Relaxed structures: BaZr on amorphous Al2O3

The learned potential PET-MAD made the oxide and the electrode by melting and quenching. DFT then relaxed the atoms toward forces of 0.1 eV/Å.

A periodic stack of oxide and electrode (Al58Ba14O87Zr14), relaxed in r2SCAN:
173
Lattice="10.5 0 0 0 10.5 0 0 0 26.5028" pbc="T T T"
O 8.408 2.421 0.1
O 0.369 6.557 0.326
O 5.987 6.772 0.317
O 8.461 8.312 0.347
Al 8.052 10.137 0.447
Al 1.126 2.913 0.472
O 8.592 5.761 0.601
O 2.871 2.375 0.827
O 1.445 9.414 0.941
Al 4.309 1.319 1.043
Al 4.725 5.798 1.09
O 3.772 10.103 1.107
O 10.205 3.855 1.174
O 0.322 1.347 1.294
Al 7.093 7.741 1.29
O 3.112 6.422 1.386
O 6.627 9.392 1.522
Al 10.086 5.577 1.728
Al 8.942 2.377 1.838
O 8.284 0.65 1.934
O 5.518 1.376 2.305
O 5.489 5.027 2.428
Al 2.487 9.647 2.361
O 7.549 3.417 2.487
Al 6.727 0.087 2.832
O 0.786 6.259 2.928
O 7.108 7.032 2.908
Al 0.206 0.774 2.986
Al 7.36 5.146 3.039
Al 2.482 6.557 3.019
O 9.09 5.433 3.289
O 2.01 0.535 3.362
O 9.942 2.325 3.447
Al 6.263 2.573 3.388
O 2.64 8.264 3.576
O 10.041 9.902 3.75
O 3.026 5.152 3.962
Al 4.864 4.955 4.094
O 5.836 9.531 4.075
Al 6.267 7.809 4.244
O 7.125 1.264 4.255
O 4.843 3.162 4.287
Al 10.26 6.131 4.397
O 4.903 6.69 4.592
O 6.73 4.724 4.676
Al 10.232 3.001 5.046
Al 2.182 0.781 5.131
O 0.482 4.713 5.327
Al 10.226 9.302 5.343
O 10.305 7.529 5.417
Al 2.513 8.325 5.434
O 3.894 1.022 5.645
O 1.042 1.99 5.609
Al 2.3 4.996 5.588
Al 5.197 10.198 5.665
O 1.496 9.722 5.755
Al 7.88 0.974 5.853
O 6.663 7.827 5.922
Al 4.502 2.721 5.968
O 8.655 2.722 5.977
O 4.097 8.854 6.119
Al 7.343 4.037 6.237
O 2.709 6.692 6.182
Al 4.73 7.195 6.327
O 9.117 10.253 6.391
O 3.261 3.863 6.475
O 6.429 0.384 6.688
O 5.939 3.172 6.913
O 8.04 5.403 7.059
Al 7.178 6.914 7.313
O 5.463 6.546 7.762
Ba 10.322 6.257 8.143
Ba 0.605 1.646 8.193
O 8.23 7.933 8.275
Al 9.066 9.577 8.336
Ba 4.206 4.616 8.985
Ba 6.333 1.321 9.206
Ba 2.478 8.593 10.215
Ba 7.366 8.073 10.784
Zr 9.959 0.613 11.023
Zr 0.653 3.767 11.353
Zr 2.401 1.49 11.727
Zr 3.137 5.692 12.302
Ba 7.709 3.99 12.58
Zr 4.5 10.09 12.818
Zr 4.548 2.971 13.047
Zr 0.996 9.776 13.22
Ba 10.281 6.703 13.261
Zr 5.619 7.205 13.442
Zr 0.076 1.858 13.679
Zr 1.861 3.874 14.176
Ba 7.696 10.401 14.195
Zr 2.969 7.929 14.397
Zr 2.962 0.962 14.797
Zr 4.512 5.205 14.939
Zr 2.14 5.903 16.704
Ba 8.612 5.655 16.85
Ba 5.058 8.433 16.974
Ba 0.495 9.156 17.198
Ba 5.565 2.672 17.25
Ba 1.078 2.804 17.598
O 0.479 6.232 17.786
O 7.739 4.497 19.084
O 9.318 7.748 19.051
O 4.848 4.438 19.338
Al 3.38 5.584 19.301
Al 0.179 6.693 19.479
O 6.592 6.986 19.725
O 5.745 1.902 19.806
Al 6.405 5.272 19.822
O 6.874 9.356 19.906
Al 9.089 3.724 20.029
Al 8.035 8.017 20.135
O 10.197 5.216 20.434
O 1.33 7.617 20.398
Al 6.256 0.395 20.543
O 4.045 7.063 20.455
Al 5.424 8.237 20.545
Al 5.082 3.261 20.673
O 2.453 5.112 20.939
O 4.686 9.917 20.862
O 5.877 4.743 21.511
Al 2.512 6.908 21.527
O 8.527 3.425 21.656
Al 0.856 4.878 21.736
O 8.621 7.651 21.826
O 7.199 0.786 21.896
O 4.135 2.542 21.956
O 5.98 7.771 22.18
Al 3.762 10.307 22.254
O 2.251 0.79 22.526
Al 5.358 6.113 22.493
Al 7.906 2.166 22.607
O 0.951 6.434 22.675
Al 2.52 2.548 22.793
O 0.99 3.394 22.778
Al 10.101 7.543 22.85
O 2.816 8.845 22.847
O 3.721 6.413 23.044
O 10.379 9.33 23.232
Al 7.481 7.623 23.27
Al 1.495 9.963 23.449
O 4.857 0.402 23.526
O 9.257 1.478 23.598
Al 4.968 2.164 23.569
O 6.63 2.503 23.901
O 6.433 6.25 23.956
O 7.453 9.285 23.951
Al 3.593 7.775 24.114
Al 9.004 10.263 24.083
Al 10.358 2.823 24.161
O 3.474 2.87 24.258
O 9.075 7.191 24.293
Al 5.923 9.964 24.634
O 9.648 4.24 24.777
O 4.572 8.885 25.112
O 1.89 10.167 25.129
O 0.777 2.003 25.442
Al 6.105 5.548 25.494
O 2.553 7.506 25.498
O 6.848 0.435 25.789
Al 6.815 2.328 25.761
O 6.994 4.161 25.835
O 9.516 10.296 25.781
Al 3.571 3.414 25.956
O 4.486 4.973 26.032
Al 9.36 7.047 26.035
O 5.051 2.24 26.184
Al 8.737 4.145 26.227
O 2.001 4.377 26.208
Al 2.909 9.194 26.248
Al 0.625 0.299 26.337
Al 2.003 6.115 26.429

A periodic stack of oxide and electrode (Al58Ba14O87Zr14), relaxed in r2SCAN:
173
Lattice="10.5 0 0 0 10.5 0 0 0 26.4211" pbc="T T T"
O 7.601 5.358 0.018
O 9.901 1.19 0.07
Al 5.349 2.858 0.058
O 2.086 10.062 0.387
O 7.101 2.873 0.454
O 2.344 2.021 0.728
O 6.699 7.894 0.66
Al 2.079 8.16 0.732
Al 8.248 1.556 0.875
Al 0.28 10.203 0.924
O 3.967 8.267 0.983
O 0.095 3.456 1.378
O 5.033 3.92 1.427
Al 6.824 4.546 1.414
Al 1.318 4.918 1.516
O 2.168 6.588 1.612
O 0.548 8.579 1.735
Al 2.463 0.954 2.151
O 10.316 5.697 2.247
Al 7.104 7.603 2.399
O 0.752 0.658 2.532
O 8.553 1.091 2.488
O 6.485 5.966 2.54
Al 9.571 4.136 2.635
O 7.843 4.013 2.736
Al 4.356 8.652 2.666
Al 10.387 7.36 2.828
Al 4.016 3.701 2.869
O 2.502 4.607 2.966
O 3.512 10.145 3.058
O 6.056 8.846 3.195
O 3.467 2.066 3.255
Al 2.558 6.356 3.3
O 8.673 7.728 3.278
Al 9.913 1.343 3.517
O 3.989 7.245 3.746
O 10.008 3.094 4.011
Al 6.895 4.929 4.124
O 1.174 7.081 4.11
O 5.027 4.203 4.241
Al 4.029 0.805 4.361
O 5.815 0.794 4.76
O 8.888 5.514 4.804
Al 6.262 9.564 4.846
O 9.698 0.634 5.147
O 6.625 6.55 5.061
Al 8.357 7.206 5.063
O 7.416 3.531 5.285
Al 4.928 7.041 5.303
Al 9.172 3.903 5.377
O 7.741 9.01 5.566
Al 6.508 2.122 5.837
O 9.897 7.904 5.845
O 4.955 8.77 5.8
O 3.292 0.573 5.912
Al 4.169 4.118 5.862
Al 1.038 7.194 5.904
Al 9.388 9.57 5.957
O 4.177 5.807 6.26
O 2.664 3.31 6.436
O 5.076 2.784 6.619
O 2.206 8.29 6.62
O 10.063 3.107 6.738
O 1.016 5.633 6.657
Al 9.348 1.438 6.821
Al 3.495 9.513 6.936
O 7.61 1.501 7.022
Al 1.171 3.976 7.162
Al 3.527 1.792 7.362
O 9.619 10.336 7.519
Ba 3.122 6.341 8.599
Ba 6.959 9.512 8.62
O 1.419 4.005 8.896
Ba 6.358 3.048 9.243
Ba 0.791 9.74 9.364
Zr 4.02 0.257 9.779
Zr 2.543 2.84 10.255
Ba 10.121 5.188 10.354
Zr 6.433 7.024 11.364
Zr 3.646 8.168 11.58
Zr 4.533 4.971 11.9
Zr 2.472 0.451 12.401
Zr 5.647 9.916 12.459
Ba 9.146 1.617 12.573
Zr 4.743 2.29 12.862
Ba 9.412 8.136 13.098
Zr 1.867 3.375 13.243
Zr 2.153 6.314 13.204
Zr 5.146 7.244 14.047
Ba 7.51 4.631 14.19
Zr 3.298 9.186 14.455
Zr 3.923 4.569 14.85
Zr 3.075 1.665 15.323
Ba 6.528 10.316 16.231
Ba 0.324 10.495 16.436
Ba 0.748 4.411 16.567
Ba 5.929 3.523 17.845
Ba 3.215 8.159 17.925
Al 2.623 1.405 18.398
Al 9.339 2.47 18.796
O 7.019 0.24 18.914
O 4.419 1.563 18.913
O 1.746 10.351 18.924
O 9.68 0.816 19.514
O 8.002 8.241 19.469
O 10.371 3.652 19.636
Al 5.462 0.334 19.658
O 4.559 9.386 19.794
Al 8.358 9.979 19.871
O 2.382 2.255 20.082
O 4.843 4.035 20.15
Al 0.623 10.493 20.257
Ba 0.006 6.575 20.531
O 5.348 7.003 20.54
Al 4.124 2.473 20.597
Al 7.159 7.299 20.605
Al 1.187 3.36 20.715
O 9.996 9.238 20.868
O 7.284 5.486 20.982
O 2.003 4.857 21.14
Al 5.499 5.318 21.053
Al 4.244 8.306 21.092
O 5.412 1.284 21.2
O 2.509 8.044 21.278
O 7.831 10.415 21.578
O 7.73 2.827 21.84
O 1.383 0.149 21.939
Al 6.965 1.337 22.112
Al 8.064 4.442 22.236
O 7.751 7.851 22.163
O 0.721 2.801 22.394
O 3.755 2.975 22.38
Al 3.115 4.649 22.453
Al 1.559 8.917 22.486
Al 9.033 9.343 22.52
O 9.673 5.05 22.58
O 5.082 8.833 22.609
O 4.743 5.414 22.694
Al 0.761 1.243 23.235
O 0.012 8.27 23.167
Al 0.411 4.197 23.449
Al 6.645 8.344 23.436
O 9.735 0.416 23.555
Al 4.651 2.217 23.678
O 6.193 1.252 23.785
O 2.003 5.031 23.789
Al 4.027 9.598 23.817
O 7.301 4.732 23.863
O 2.49 8.948 23.926
O 3.673 0.799 24.14
O 7.936 9.309 24.146
Al 5.574 5.307 24.332
O 6.394 7.041 24.67
O 1.426 1.755 24.828
O 4.972 3.576 24.866
Al 0.049 7.837 24.894
O 10.066 3.781 24.986
Al 8.666 4.87 25.033
O 9.256 6.622 25.107
O 5.217 9.267 25.117
Al 9.018 10.459 25.125
Al 6.039 0.334 25.367
Al 2.493 5.745 25.367
O 4.238 6.207 25.421
O 1.535 7.237 25.661
Al 2.799 0.965 25.773
Al 7.751 7.086 25.921
O 10.068 9.239 25.875
Al 5.097 7.717 26.103
O 7.575 0.36 26.156
Al 0.743 2.785 26.249
O 4.79 1.211 26.325
O 1.853 4.448 26.337

A periodic stack of oxide and electrode (Al58Ba14O87Zr14), relaxed in r2SCAN:
173
Lattice="10.5 0 0 0 10.5 0 0 0 27.371" pbc="T T T"
O 8.606 8.539 0.367
O 6.41 0.18 0.467
O 1.011 1.182 0.558
O 8.518 2.111 0.738
O 5.975 7.549 0.698
Al 6.777 6.016 0.934
Al 6.908 9.007 0.917
Al 9.725 7.354 1.095
Al 2.668 1.482 1.291
Al 10.078 1.79 1.433
Al 3.774 6.233 1.435
O 5.262 5.123 1.518
Al 2.254 8.916 1.645
Al 7.387 1.039 1.88
O 8.269 6.514 1.932
O 0.771 7.89 1.958
O 3.352 2.871 2.132
O 2.583 0.043 2.396
O 6.281 2.298 2.385
Al 5.085 3.51 2.429
O 3.499 7.815 2.418
O 2.526 5.389 2.491
O 7.141 9.729 2.567
O 9.189 0.791 2.685
O 0.33 2.738 2.806
Al 1.379 6.588 3.128
O 10.369 5.734 3.355
Al 2.711 3.757 3.563
Al 8.666 6.173 3.584
Al 10.248 1.299 3.965
O 4.447 4.219 3.976
Al 2.566 0.373 4.147
Al 10.283 4.02 4.07
Al 7.138 9.089 4.176
Al 3.854 7.9 4.264
O 8.473 4.604 4.413
O 1.975 7.462 4.547
O 8.358 7.668 4.504
O 5.715 8.079 4.476
O 2.961 2.024 4.589
O 0.863 0.125 4.735
O 1.465 4.32 4.774
O 3.586 9.632 4.864
O 9.978 2.541 5.134
O 7.136 10.378 5.492
Al 4.723 4.853 5.582
O 4.156 6.591 5.607
O 5.628 2.551 5.897
Al 3.928 2.255 6.087
Al 7.906 4.609 6.125
Al 5.765 7.287 6.115
O 6.307 5.454 6.164
Al 8.819 7.424 6.245
Al 1.459 7.529 6.246
Al 6.963 1.573 6.365
O 10.304 8.332 6.371
Al 0.518 9.988 6.43
Al 1.771 4.489 6.535
O 3.49 3.956 6.569
Al 3.62 9.787 6.665
O 9.021 5.789 6.791
Al 9.946 2.41 6.891
O 8.155 2.934 6.866
O 7.301 7.994 6.916
O 2.03 9.09 6.947
O 3.48 0.941 7.136
O 5.022 8.821 7.128
Al 6.648 9.619 7.123
O 1.598 6.1 7.172
O 10.358 0.779 7.34
O 0.683 3.498 7.497
O 6.79 0.652 7.89
Ba 10.422 5.697 9.288
Ba 1.872 1.777 9.374
Ba 4.521 6.333 9.425
Ba 7.326 2.549 9.698
Ba 5.235 10.191 10.863
Zr 4.462 3.548 11.657
Zr 6.84 5.047 12.186
Ba 9.322 9.036 12.171
Zr 2.725 5.73 12.62
Zr 2.656 8.771 12.784
Zr 5.415 7.363 12.906
Zr 3.254 1.649 13.336
Ba 10.277 3.042 13.314
Zr 6.295 2.077 13.561
Zr 5.053 4.499 14.534
Zr 0.83 7 14.522
Zr 4.79 9.933 14.669
Zr 1.82 10 15.214
Zr 3.566 7.342 15.349
Zr 2.428 4.602 15.402
Ba 7.924 6.128 15.421
Ba 8.345 9.728 15.867
Zr 4.089 1.987 15.958
Ba 7.302 2.417 17.244
Ba 1.021 2.287 17.879
Ba 0.821 7.189 18.42
Ba 4.409 10.123 18.786
Ba 5.061 5.279 18.897
O 9.318 1.891 19.18
Al 8.819 0.154 19.494
O 2.181 1.028 20.114
O 2.266 8.783 20.146
O 6.888 3.326 20.166
O 10.149 9.688 20.387
Al 8.443 2.592 20.527
O 3.149 6.104 20.569
O 9.643 6.862 20.557
O 5.035 8.189 20.654
O 5.526 0.925 20.757
O 6.974 6.08 20.767
Al 1.341 10.131 20.756
O 3.972 3.477 21.006
Al 3.372 7.779 20.999
Al 5.596 2.632 21.115
Al 8.598 5.583 21.146
O 9.411 3.932 21.221
O 8.207 1.008 21.281
Al 2.69 2.23 21.27
Al 6.468 7.601 21.417
Al 9.502 8.377 21.428
O 7.729 8.869 21.592
Al 6.793 0.03 21.659
Al 2.942 4.928 21.822
Al 0.545 3.573 21.966
O 1.178 5.209 22.413
O 1.221 10.226 22.519
O 3.095 7.939 22.759
O 3.179 1.462 22.864
O 5.746 2.742 22.901
O 8.731 5.952 22.915
O 0.091 7.931 22.91
O 5.802 10.395 23.122
O 4.054 5.335 23.237
O 6.104 7.371 23.188
Al 10.481 6.204 23.326
O 0.48 2.627 23.484
Al 1.608 8.698 23.597
Al 1.666 0.987 23.732
Al 4.788 1.403 23.739
Al 4.376 7.069 23.675
Al 5.229 4.092 23.988
Al 7.409 6.414 24.062
O 6.458 5.102 24.592
Al 5.751 9.49 24.669
O 4.151 2.956 24.799
O 2.093 9.958 24.788
O 0.141 5.339 24.871
Al 0.435 3.406 25.124
O 1.854 7.343 25.056
O 4.506 8.165 25.102
O 4.929 0.444 25.294
O 8.553 6.963 25.343
O 7.264 9.27 25.369
O 1.521 1.736 25.463
Al 8.772 8.744 25.945
O 10.194 9.725 25.909
Al 2.952 2.748 26.014
O 9.38 3.59 25.971
O 1.87 4.152 26.13
Al 3.039 8.153 26.131
Al 9.212 5.464 26.16
Al 1.476 5.948 26.207
Al 1.182 0.005 26.329
O 6.396 2.607 26.38
Al 5.46 1.24 26.773
Al 7.883 3.224 26.889
O 7.768 5.007 27.228
O 10.448 6.25 27.247
O 2.953 6.64 27.233
O 3.72 1.71 27.253
O 2.358 9.345 27.297

A periodic stack of oxide and electrode (Al58Ba14O87Zr14), relaxed in r2SCAN:
173
Lattice="10.5 0 0 0 10.5 0 0 0 27.153" pbc="T T T"
Al 2.299 3.968 0.006
O 9.008 5.511 0.015
O 8.066 2.831 0.092
O 8.465 0.17 0.173
Al 4.945 5.052 0.225
O 5.446 3.322 0.616
Al 7.777 6.828 0.613
O 6.02 6.335 0.744
O 3.283 5.117 0.871
O 3.867 8.31 0.893
Al 2.23 7.5 1.132
O 4.647 0.702 1.254
O 0.784 6.267 1.265
Al 3.127 10.038 1.332
Al 0.797 1.929 1.384
Al 6.982 3.014 1.548
O 1.418 3.558 1.528
O 7.156 8.404 1.577
Al 5.419 7.841 1.785
Al 8.584 0.441 1.865
O 1.629 9.043 1.908
O 2.22 1.072 2.018
O 8.591 6.543 2.241
O 7.072 1.341 2.261
O 9.873 1.63 2.366
Al 2.235 4.979 2.463
O 9.411 9.56 2.521
O 7.014 4.25 2.716
Al 10.235 6.161 2.708
O 2.802 6.676 2.765
Al 5.566 0.489 2.893
Al 8.385 8.203 2.912
O 5.038 9.266 2.942
Al 2.87 2.15 3.278
O 3.329 3.882 3.416
O 5.59 6.913 3.499
Al 0.633 9.079 3.471
O 0.753 5.074 3.654
O 10.136 7.574 3.834
O 4.363 1.435 3.908
Al 6.693 5.452 3.917
Al 10.273 1.469 4.072
O 1.433 2.039 4.328
Al 3.349 7.314 4.303
Al 5.94 8.671 4.441
O 2.129 8.665 4.496
O 6.5 10.49 4.466
O 7.711 8.215 4.561
O 10.492 10.325 4.667
O 8.899 2.11 4.992
Al 3.99 4.366 5.023
O 8.049 5.741 5.148
O 5.687 4.703 5.242
Al 1.09 5.213 5.406
O 2.893 5.776 5.359
Al 9.126 7.261 5.44
Al 7.373 1.084 5.547
O 4.43 8.342 5.482
Al 4.449 1.534 5.715
O 3.421 2.995 6.008
Al 2.882 9.276 5.99
Al 1.801 2.092 6.111
O 3.026 0.538 6.206
O 0.759 3.674 6.234
O 0.076 6.35 6.214
O 6.005 1.795 6.376
Al 9.863 10.297 6.371
Al 9.679 2.825 6.506
Al 7.182 4.99 6.646
O 9.772 8.572 6.613
O 8.291 0.374 6.837
O 0.286 1.333 6.844
O 8.374 3.673 7.263
O 2.147 8.348 7.257
Al 0.527 7.59 7.564
Ba 3.993 6.625 8.148
Ba 7.104 1.574 8.846
Ba 9.009 5.498 9.604
Ba 3.011 2.15 10.248
Ba 0.332 9.104 10.971
Ba 5.742 8.088 11.809
Zr 6.895 3.591 12.127
Zr 9.824 2.762 12.397
Zr 4.052 4.762 12.364
Zr 7.77 0.478 12.745
Zr 1.339 4.9 12.755
Zr 8.998 5.339 13.584
Zr 2.261 1.95 13.679
Zr 5.054 2.178 13.676
Zr 8.678 8.282 13.791
Zr 10.133 0.45 14.223
Zr 6.038 5.212 14.422
Ba 1.962 8.06 14.681
Zr 7.892 2.669 14.846
Zr 3.252 4.324 15.137
Zr 0.298 3.275 15.276
Ba 5.938 9.553 15.616
Ba 9.079 6.47 17.11
Ba 2.853 1.132 17.35
Ba 9.475 0.203 17.755
Ba 6.323 3.489 18.185
Ba 3.001 6.12 18.506
O 0.335 6.127 19.079
O 8.192 5.276 19.575
O 0.488 0.652 20.061
Al 9.841 5.016 20.102
Ba 6.081 10.073 20.092
O 3.338 0.457 20.214
Al 0.259 7.438 20.295
O 5.207 5.123 20.416
O 9.328 8.399 20.44
O 8.256 1.84 20.546
O 5.548 2.176 20.636
Al 1.801 10.097 20.561
O 0.131 3.498 20.747
Al 6.93 5.379 20.834
O 1.794 8.241 20.77
Al 9.952 1.774 20.912
Al 3.929 1.804 21.178
O 2.564 5.638 21.25
O 6.818 7.173 21.385
Al 7.046 2.786 21.478
O 10.425 6.069 21.5
O 3.003 3.252 21.589
Al 1.486 4.266 21.676
Al 4.192 4.697 21.82
Al 8.3 8.174 21.822
O 4.225 8.552 22.039
Al 2.776 7.221 22.104
O 7.546 9.678 22.337
O 1.929 10.365 22.382
O 9.834 1.071 22.631
Al 5.546 7.439 22.627
O 4.353 1.022 22.79
O 4.293 6.197 22.867
Al 3.575 9.957 22.913
O 6.981 1.873 23.096
Al 8.169 0.554 23.224
O 8.988 7.382 23.22
O 5.125 3.817 23.303
O 0.838 4.563 23.291
Al 0.052 6.343 23.305
Al 0.779 0.574 23.51
O 1.585 7.419 23.49
Al 5.356 2.102 23.833
O 6.383 6.968 24.073
O 1.388 1.986 24.435
Al 5.63 5.276 24.402
O 3.517 9.206 24.51
Al 0.558 3.567 24.692
Al 8.13 6.739 24.712
O 0.993 10.041 24.927
O 8.432 0.3 24.955
O 9.923 6.097 24.959
Al 1.862 8.461 24.986
O 7.353 5.025 25.064
O 9.45 3.029 25.199
O 4.976 1.35 25.438
O 4.574 5.014 25.715
Al 4.478 10.02 25.788
Al 1.752 1.009 25.959
Al 8.452 4.19 26.134
O 1.105 4.55 26.079
O 6.009 9.431 26.072
O 8.166 7.812 26.205
Al 7.697 9.554 26.177
Al 9.046 1.522 26.259
O 1.535 7.482 26.433
Al 0.224 6.098 26.589
O 2.879 2.411 26.678
O 2.939 10.37 26.688
O 0.307 1.442 26.926
Al 4.546 1.942 27.11

A periodic stack of oxide and electrode (Al58Ba14O87Zr14), relaxed in r2SCAN:
173
Lattice="10.5 0 0 0 10.5 0 0 0 25.8103" pbc="T T T"
O 7.577 8.535 0.067
Al 9.953 3.378 0.338
O 6.946 5.996 0.651
Al 0.089 6.464 0.755
O 9.067 1.928 1.012
O 1.264 3.301 1.01
O 1.797 6.5 0.99
O 4.419 1.665 1.245
O 6.473 3.442 1.215
Al 7.263 1.821 1.278
O 3.963 4.564 1.252
O 9.85 4.96 1.339
O 2.397 9.495 1.329
O 6.628 0.174 1.524
Al 9.889 0.42 1.54
Al 4.875 10.321 1.493
Al 7.235 9.017 1.768
O 10.454 7.849 1.928
O 5.472 8.541 1.903
Al 4.88 3.201 1.998
Al 2.824 5.622 2.099
O 0.838 1.052 2.232
Al 1.733 8.138 2.248
Al 6.94 5.997 2.442
Al 1.369 2.843 2.731
O 8.79 9.89 2.657
Al 2.331 0.227 2.838
O 7.752 7.563 2.773
O 3.082 7.202 2.943
O 7.545 1.97 3.127
Al 9.551 4.715 3.074
O 4.108 10.348 3.122
O 7.824 4.681 3.217
Al 4.734 7.679 3.274
Al 9.384 7.887 3.345
O 2.136 4.638 3.405
O 5.444 6.047 3.374
O 2.585 1.907 3.612
O 10.361 3.257 3.602
O 5.317 3.394 3.693
O 1.469 9.368 3.691
O 9.86 6.186 3.921
Al 8.1 0.568 4.018
Al 7.154 3.374 4.271
Al 4.977 10.284 4.67
Al 4.913 4.77 4.814
O 5.005 8.493 4.828
O 6.693 0.091 4.942
O 9.731 0.548 4.855
Al 10.062 2.317 5.122
O 9.81 8.323 5.068
Al 0.456 9.713 5.118
Al 2.332 5.16 5.161
Al 2.764 2.142 5.355
O 8.4 2.738 5.436
O 3.833 6.132 5.455
O 3.837 0.703 5.703
O 3.419 3.766 5.655
O 6.432 4.488 5.654
Al 9.988 6.524 5.661
O 1.097 2.334 5.94
O 1.075 5.936 6.048
Al 4.591 7.521 6.293
O 1.367 9.873 6.565
O 8.651 6.268 6.743
Ba 7.729 8.804 6.97
Al 3.038 10.338 7.149
Al 7.01 5.368 7.193
O 5.972 6.905 7.159
O 3.758 8.704 7.235
Ba 6.82 1.997 7.496
Ba 1.647 7.542 8.32
Ba 0.322 1.145 8.512
Ba 3.205 3.726 8.653
Zr 8.983 6.218 9.161
Zr 6.223 6.82 9.733
Zr 7.131 4.085 9.906
Ba 4.421 10.216 10.344
Zr 10.063 3.958 10.684
Zr 8.765 8.736 10.895
Zr 8.206 1.237 11.128
Zr 0.73 6.733 11.44
Zr 1.078 9.696 11.969
Zr 7.947 6.01 12.102
Zr 0.557 1.987 12.248
Ba 4.487 3.909 12.33
Zr 8.308 3.142 13.141
Zr 0.018 4.92 13.448
Ba 6.425 9.353 13.565
Zr 9.517 0.163 13.772
Zr 10.296 7.916 13.818
Ba 2.729 0.733 14.673
Ba 3.039 6.631 14.912
Ba 7.919 6.236 16.033
Ba 0.494 3.453 16.859
Ba 5.178 3.024 17.753
Ba 1.165 9.162 18.097
Al 2.826 5.7 18.53
O 2.98 3.872 18.873
Al 8.408 4.252 18.921
O 6.653 4.643 19.19
O 9.527 8.078 19.343
O 3.683 8.824 19.304
O 6.86 9.993 19.313
O 6.456 7.54 19.366
O 8.303 2.385 19.458
O 0.392 3.119 19.672
O 1.605 6.821 19.734
Al 7.911 8.537 19.74
Al 5.353 9.013 19.654
O 4.079 6.184 19.793
Al 5.814 5.963 19.91
O 0.55 0.501 19.951
Al 7.21 1.099 20.084
Al 2.072 3.132 20.131
Al 9.818 1.739 20.336
O 9.516 5.337 20.256
Al 10.405 6.89 20.311
O 5.635 1.647 20.554
Al 3.042 7.662 20.559
O 8.596 0.471 21.041
O 2.778 1.712 21.042
Al 1.679 0.274 21.239
Al 10.456 4.249 21.311
O 5.315 8.884 21.45
O 2.055 9.028 21.378
O 1.768 4.348 21.462
O 7.883 8.351 21.524
Al 4.408 2.018 21.717
O 6.184 5.873 21.707
O 9.948 2.662 21.875
O 4.451 3.797 22.113
O 0.064 7.265 22.131
O 3.367 6.835 22.182
Al 3.1 5.06 22.327
Al 8.451 9.838 22.349
Al 6.514 7.52 22.359
Al 6.09 4.342 22.676
O 0.864 0.121 22.826
O 7.302 3.051 22.805
Al 0.958 8.748 22.81
O 9.724 4.876 22.918
Al 5.287 9.825 22.965
O 6.957 10.371 23.139
O 4.603 0.992 23.198
Al 9.21 3.2 23.424
Al 9.384 6.53 23.368
O 9.562 9.086 23.494
Al 7.239 1.507 23.734
O 7.598 6.859 23.737
O 5.423 8.188 23.752
O 8.963 1.34 23.857
Al 3.559 7.187 23.974
O 2.925 5.387 24.068
O 2.268 8.508 24.208
Al 0.109 0.809 24.316
O 5.782 4.561 24.431
O 0.321 2.754 24.591
O 3.596 2.991 24.929
O 1.821 0.834 25.127
Al 4.652 1.521 25.144
O 8.582 3.872 25.077
O 9.946 7.064 25.052
O 6.428 1.721 25.236
Al 4.143 4.826 25.236
Al 6.366 7.257 25.189
Al 9.181 8.711 25.167
Al 1.949 2.581 25.352
O 4.598 6.657 25.375
Al 2.623 9.799 25.422
O 4.348 10.233 25.51
Al 7.041 4.412 25.669
O 10.067 10.123 25.777
